Relaxed surfaces of AlNi3Te2 (P63/mmc)

Miller indices refer to the conventional cell with roughly a = 3.9 Å, c = 16.2 Å. A slab's termination, or an adsorbate's site, needn't be the most stable one. Unless it was free, the lattice is the bulk crystal's, which may come from another functional.

A (0001) slab (2 Al, 6 Ni and 4 Te atoms), relaxed in r2SCAN+rVV10:
12
Lattice="3.9421 0 0 -1.971 3.4139 0 0 0 27.2453" pbc="T T F"
Te 1.971 1.138 7.118
Ni 0 0 8.324
Ni 1.971 1.138 9.588
Al 0 2.276 9.594
Ni 0 0 10.867
Te 1.971 1.138 12.062
Te 0 2.276 15.183
Ni 0 0 16.378
Al 1.971 1.138 17.651
Ni 0 2.276 17.657
Ni 0 0 18.921
Te 0 2.276 20.128
